Relaxed structures: Ni2Al3 with Co on 3 of 8 Ni sites and In on 1 of 12 Al sites

The cell and atoms relaxed within their starting symmetry. The learned potential PET-MAD chose the sites of any additives.

The crystal (Al11Co3InNi5), relaxed in r2SCAN:
{"group": "Cm", "cell": {"a": 9.855, "b": 8.022, "c": 8.532, "beta": 125.2}, "sites": [["Al", "2a", 0.0041, 0.5, 0.4976], ["Al", "2a", 0.0139, 0, 0.1834], ["Al", "2a", 0.0142, 0.5, 0.1729], ["Al", "2a", 0.4928, 0, 0.8414], ["Al", "2a", 0.4961, 0.5, 0.4947], ["Al", "4b", 0.2391, 0.2535, 0.3288], ["Al", "4b", 0.2519, 0.2415, 0.6548], ["Al", "4b", 0.2572, 0.2519, 0.0039], ["Co", "2a", 0.2588, 0.5, 0.1652], ["Co", "4b", 0.4901, 0.25, 0.3341], ["In", "2a", 0.4845, 0.5, 0.8362], ["Ni", "2a", 0.2284, 0.5, 0.8317], ["Ni", "2a", 0.2423, 0, 0.8322], ["Ni", "2a", 0.2663, 0, 0.1723], ["Ni", "4b", 0.011, 0.255, 0.6645]]}
